Relaxed point defects in MnFe6Co5 (Cmmm)

Each is one defect in a periodic cell, named by the atoms that it adds and removes. Nearby atoms may have rearranged, and its site needn't be the most stable one. Unless it was free, the lattice is the bulk crystal's, which may come from another functional.

One interstitial H atom (Co20Fe24HMn4, net moment 118.3 μB), relaxed in r2SCAN with the lattice free:
49
Lattice="6.0494 6.0591 0 8.0672 -0.0014 5.7148 8.0672 -0.0013 -5.7149" pbc="T T T"
Fe 8.071 2.035 -4.276
Fe 12.115 2.045 -4.271
Fe 10.097 4.008 -4.274
Fe 12.123 6.049 -4.26
Fe 16.154 6.018 -4.18
Co 6.062 2.013 -2.868
Co 10.094 2.016 -2.862
Co 8.077 4.018 -2.876
Co 12.112 4.028 -2.864
Co 14.123 6.045 -2.852
Fe 8.076 2.039 -1.455
Fe 12.112 2.043 -1.452
Fe 6.06 4.003 -1.452
Fe 10.093 4 -1.453
Fe 14.126 3.996 -1.45
Fe 16.145 6.049 -1.46
Fe 12.101 6.051 -1.472
H 1.621 0.468 -0.008
Co 6.056 1.995 -0.008
Co 10.095 1.994 -0.008
Co 14.125 1.994 -0.008
Co 18.181 2.064 -0.008
Co 8.079 4.019 -0.008
Co 12.106 4.049 -0.008
Co 16.143 4.041 -0.008
Mn 6.053 6.043 -0.008
Mn 14.121 6.049 -0.008
Mn 10.076 6.053 -0.008
Mn 18.17 6.05 -0.008
Fe 8.076 2.039 1.439
Fe 12.112 2.043 1.436
Fe 6.06 4.003 1.436
Fe 10.093 4 1.437
Fe 14.126 3.996 1.435
Fe 16.145 6.049 1.444
Fe 12.101 6.051 1.456
Co 10.094 2.016 2.846
Co 12.112 4.028 2.848
Co 14.123 6.045 2.837
Co 18.168 6.051 2.839
Co 6.062 2.013 2.852
Co 8.077 4.018 2.86
Co 10.101 6.052 2.86
Fe 12.123 6.049 4.244
Fe 16.154 6.018 4.165
Fe 8.071 2.035 4.26
Fe 12.115 2.045 4.256
Fe 10.097 4.008 4.258
Co 12.115 4.047 5.707

One interstitial C atom (CCo30Fe36Mn6, net moment 173.9 μB), relaxed in r2SCAN with the lattice free:
73
Lattice="6.0312 -6.0386 5.7488 6.0312 -6.0386 -5.7488 6.0312 6.0386 -5.7488" pbc="T T T"
Co 14.075 -2.05 -8.681
Co 12.025 0 -8.688
Co 10.051 -2.013 -8.626
Fe 10.066 -3.99 -7.19
Fe 14.075 -3.998 -7.212
Fe 8.043 -2.015 -7.194
Fe 12.062 -2.033 -7.226
Fe 10.078 0 -7.217
Fe 8.043 2.015 -7.194
Co 8.043 -4.014 -5.755
Co 12.076 -4.023 -5.755
Co 16.073 -4.023 -5.755
Co 10.068 -1.988 -5.755
Mn 8.043 0 -5.755
Co 10.068 1.988 -5.755
Co 8.043 4.015 -5.755
Fe 8.043 -6.039 -4.356
Fe 12.09 -6.039 -4.292
Fe 16.06 -6.039 -4.292
Fe 6.021 -3.99 -4.32
Fe 10.066 -3.99 -4.32
Fe 14.075 -3.998 -4.298
Fe 8.043 -2.015 -4.316
Fe 12.062 -2.033 -4.284
Fe 6.009 0 -4.294
Fe 10.078 0 -4.294
Fe 8.043 2.015 -4.316
Fe 6.021 3.99 -4.32
Co 12.067 -8.051 -2.878
Co 10.093 -6.039 -2.94
Co 14.075 -6.039 -2.871
Co 4.02 -4.026 -2.878
Co 8.043 -3.988 -2.932
Co 12.067 -4.026 -2.878
Co 6.036 -2.013 -2.884
Co 10.051 -2.013 -2.884
Co 8.043 0 -2.89
Co 6.036 2.013 -2.884
Co 14.075 -2.05 -2.829
Co 4.062 0 -2.822
Co 12.025 0 -2.822
Fe 8.043 -6.039 -1.796
Fe 10.056 -8.071 -1.477
Fe 12.04 -6.039 -1.468
Fe 6.031 -4.006 -1.477
Fe 10.056 -4.006 -1.477
Fe 8.043 -2.04 -1.463
Fe 6.059 0 -1.469
Fe 10.028 0 -1.469
Fe 12.052 -10.028 -1.441
Fe 4.035 -2.049 -1.441
Fe 12.052 -2.049 -1.441
Fe 2.012 0 -1.405
Co 8.043 -8.051 -0.006
Co 12.05 -8.027 -0.006
Mn 6.119 -6.039 -0.006
C 8.043 -6.039 -0.006
Mn 9.968 -6.039 -0.006
Co 12.05 -4.05 -0.006
Co 8.043 -4.026 -0.006
Co 6.045 -2.015 -0.006
Co 10.042 -2.015 -0.006
Mn 4.052 0 -0.006
Mn 8.043 0 -0.006
Mn 12.035 0 -0.006
Fe 4.035 -2.049 1.429
Fe 10.056 -8.071 1.464
Fe 6.031 -4.006 1.464
Fe 10.056 -4.006 1.464
Fe 8.043 -2.04 1.451
Fe 8.043 -6.039 1.784
Co 4.02 -4.026 2.865
Co 8.044 -3.988 2.92

One interstitial F atom (Co30FFe36Mn6, net moment 178.2 μB), relaxed in r2SCAN with the lattice free:
73
Lattice="-6.1011 6.1024 -5.7188 6.0743 6.0755 5.7188 6.0743 6.0755 -5.7188" pbc="T T T"
Co 1.99 10.117 -8.573
Co -2.033 10.157 -8.584
Co -0.034 12.167 -8.568
Co 2.016 14.187 -8.57
Fe -1.979 8.14 -7.19
Fe 2.01 8.133 -7.154
Fe -0.015 10.127 -7.154
Fe 3.974 10.12 -7.19
Fe 1.984 12.163 -7.189
Fe 4.037 14.246 -7.168
Co -3.784 7.795 -5.716
Co 0.005 8.104 -5.715
Co 4.021 8.105 -5.715
Co -2.026 10.155 -5.715
Co 1.99 10.156 -5.715
Co 5.779 10.465 -5.716
Mn 3.991 12.21 -5.715
Co 2.006 14.184 -5.715
Co 6.054 14.209 -5.715
Fe 4.04 6.076 -4.262
Fe 2.01 8.133 -4.276
Fe -0.015 10.127 -4.276
Fe 4.037 14.245 -4.262
Fe 6.057 16.198 -4.271
Fe -4.059 6.023 -4.225
Fe 0.011 6.096 -4.24
Fe -1.98 8.14 -4.239
Fe 6.009 8.081 -4.194
Fe 3.974 10.12 -4.239
Fe 1.984 12.164 -4.24
Fe 6.054 12.237 -4.225
Co -0.021 4.073 -2.858
Co -2.04 6.092 -2.855
Co 2.029 6.093 -2.862
Co 0.005 8.143 -2.857
Co 1.99 10.117 -2.857
Co 6.053 10.149 -2.851
Co -0.034 12.167 -2.862
Co 4.035 12.168 -2.855
Co 2.016 14.187 -2.858
Co 6.079 14.218 -2.854
Co 4.028 8.102 -2.846
Co -2.033 10.158 -2.846
Co 8.103 12.169 -2.849
Fe -0.065 2.006 -1.517
Fe 2.087 4.076 -1.517
Fe -0.02 6.162 -1.486
Fe 2.015 12.098 -1.486
Fe 6.085 12.172 -1.471
Fe 4.056 6.081 -1.449
Fe 2.012 8.138 -1.44
Fe 6.077 8.139 -1.435
Fe -0.017 10.122 -1.44
Fe 4.032 10.09 -1.449
Fe 8.093 10.094 -1.435
Fe 10.114 12.152 -1.449
F 1.011 3.041 0.009
Mn 2.017 6.099 0.004
Mn 6.077 6.081 0.004
Co 4.045 8.091 0.004
Co 2.015 10.127 0.004
Co 10.125 10.142 0.004
Co 6.063 10.152 0.004
Mn 4.078 12.125 0.004
Mn -0.022 12.161 0.004
Mn 8.093 12.152 0.004
Fe 2.013 8.138 1.448
Fe 6.077 8.139 1.443
Fe 8.093 10.094 1.443
Fe 2.087 4.076 1.525
Fe 4.056 6.082 1.457
Fe 4.032 10.09 1.457
Co 4.028 8.103 2.854

One interstitial O atom (Co30Fe36Mn6O, net moment 176.3 μB), relaxed in r2SCAN with the lattice free:
73
Lattice="6.0423 -6.0555 5.7502 6.0423 -6.0555 -5.7503 6.0423 6.0555 -5.7502" pbc="T T T"
Co 14.101 -2.061 -8.685
Co 12.042 0 -8.689
Co 10.068 -2.016 -8.628
Co 10.068 2.016 -8.628
Fe 10.085 -4 -7.192
Fe 14.101 -4.016 -7.214
Fe 12.078 -2.053 -7.233
Fe 8.058 -2.021 -7.194
Fe 10.084 0 -7.223
Fe 8.058 2.021 -7.194
Co 8.058 -4.026 -5.756
Co 12.093 -4.042 -5.756
Co 16.108 -4.042 -5.756
Co 14.101 -2.081 -5.756
Co 10.084 -1.992 -5.756
Mn 8.058 0 -5.756
Co 10.084 1.992 -5.756
Co 8.058 4.027 -5.756
Fe 8.058 -6.055 -4.363
Fe 12.116 -6.055 -4.293
Fe 16.085 -6.055 -4.293
Fe 6.032 -4 -4.321
Fe 10.085 -4 -4.321
Fe 14.101 -4.016 -4.299
Fe 12.078 -2.053 -4.28
Fe 8.058 -2.021 -4.319
Fe 6.033 0 -4.29
Fe 10.084 0 -4.29
Fe 8.058 2.021 -4.319
Fe 6.032 4 -4.321
Co 12.091 -8.072 -2.878
Co 10.117 -6.055 -2.938
Co 14.101 -6.055 -2.872
Co 8.058 -3.994 -2.935
Co 12.091 -4.039 -2.878
Co 6.049 -2.016 -2.885
Co 10.068 -2.016 -2.885
Co 8.058 0 -2.891
Co 6.049 2.016 -2.885
Co 10.068 2.016 -2.885
Co 14.101 -2.061 -2.828
Co 4.074 0 -2.824
Co 12.042 0 -2.824
Fe 8.058 -6.055 -1.832
Fe 10.081 -8.108 -1.483
Fe 12.075 -6.055 -1.473
Fe 6.035 -4.003 -1.483
Fe 10.081 -4.003 -1.483
Fe 8.058 -2.039 -1.464
Fe 6.073 0 -1.47
Fe 10.043 0 -1.47
Fe 12.074 -10.056 -1.442
Fe 4.042 -2.055 -1.442
Fe 12.074 -2.055 -1.442
Fe 2.016 0 -1.4
Co 12.075 -8.047 -0.006
Mn 6.105 -6.055 -0.006
O 8.058 -6.055 -0.006
Mn 10.012 -6.055 -0.006
Co 12.075 -4.064 -0.006
Co 8.058 -3.974 -0.006
Co 6.05 -2.014 -0.006
Co 10.066 -2.014 -0.006
Mn 4.065 0 -0.006
Mn 8.058 0 -0.006
Mn 12.051 0 -0.006
Fe 4.042 -2.055 1.429
Fe 10.081 -8.108 1.47
Fe 6.035 -4.003 1.47
Fe 10.081 -4.003 1.47
Fe 8.058 -2.039 1.452
Fe 8.058 -6.055 1.82
Co 8.058 -3.994 2.922

One interstitial N atom (Co30Fe36Mn6N, net moment 174.1 μB), relaxed in r2SCAN with the lattice free:
73
Lattice="6.0282 -6.0342 5.7541 6.0282 -6.0342 -5.7542 6.0282 6.0342 -5.7541" pbc="T T T"
Co 14.068 -2.047 -8.687
Co 12.02 0 -8.693
Co 10.045 -2.01 -8.635
Co 10.045 2.01 -8.635
Fe 10.06 -3.988 -7.197
Fe 14.068 -3.999 -7.215
Fe 8.039 -2.012 -7.2
Fe 12.051 -2.035 -7.235
Fe 10.072 0 -7.22
Fe 8.039 2.012 -7.2
Co 8.039 -4.01 -5.76
Co 12.068 -4.022 -5.76
Co 16.068 -4.022 -5.76
Co 10.063 -1.986 -5.76
Co 14.068 -2.022 -5.76
Mn 8.039 0 -5.76
Co 10.063 1.986 -5.76
Co 8.039 4.011 -5.76
Fe 8.039 -6.034 -4.356
Fe 12.084 -6.034 -4.296
Fe 16.052 -6.034 -4.296
Fe 6.019 -3.988 -4.324
Fe 10.06 -3.988 -4.324
Fe 14.068 -3.999 -4.306
Fe 8.039 -2.012 -4.321
Fe 12.051 -2.035 -4.286
Fe 6.007 0 -4.3
Fe 10.072 0 -4.3
Fe 8.039 2.012 -4.321
Fe 6.019 3.988 -4.324
Co 12.063 -8.044 -2.88
Co 10.087 -6.034 -2.939
Co 14.068 -6.034 -2.873
Co 8.039 -3.987 -2.932
Co 12.063 -4.024 -2.88
Co 6.034 -2.01 -2.886
Co 10.045 -2.01 -2.886
Co 8.039 0 -2.893
Co 6.034 2.01 -2.886
Co 10.045 2.01 -2.886
Co 14.068 -2.047 -2.834
Co 4.059 0 -2.828
Co 12.02 0 -2.828
Fe 8.039 -6.034 -1.793
Fe 10.056 -8.07 -1.481
Fe 12.035 -6.034 -1.466
Fe 6.023 -3.999 -1.481
Fe 10.056 -3.999 -1.481
Fe 8.039 -2.035 -1.461
Fe 6.056 0 -1.47
Fe 10.023 0 -1.47
Fe 12.048 -10.023 -1.443
Fe 4.031 -2.046 -1.443
Fe 12.048 -2.046 -1.443
Fe 2.011 0 -1.411
Co 12.044 -8.02 -0.006
Mn 6.132 -6.034 -0.006
N 8.039 -6.034 -0.006
Mn 9.947 -6.034 -0.006
Co 8.039 -4.012 -0.006
Co 12.044 -4.048 -0.006
Co 6.039 -2.013 -0.006
Co 10.04 -2.013 -0.006
Mn 4.049 0 -0.006
Mn 8.039 0 -0.006
Mn 12.03 0 -0.006
Fe 4.031 -2.046 1.43
Fe 8.039 -2.035 1.448
Fe 10.056 -8.07 1.468
Fe 6.023 -3.999 1.468
Fe 10.056 -3.999 1.468
Fe 8.039 -6.034 1.781
Co 8.039 -3.987 2.92
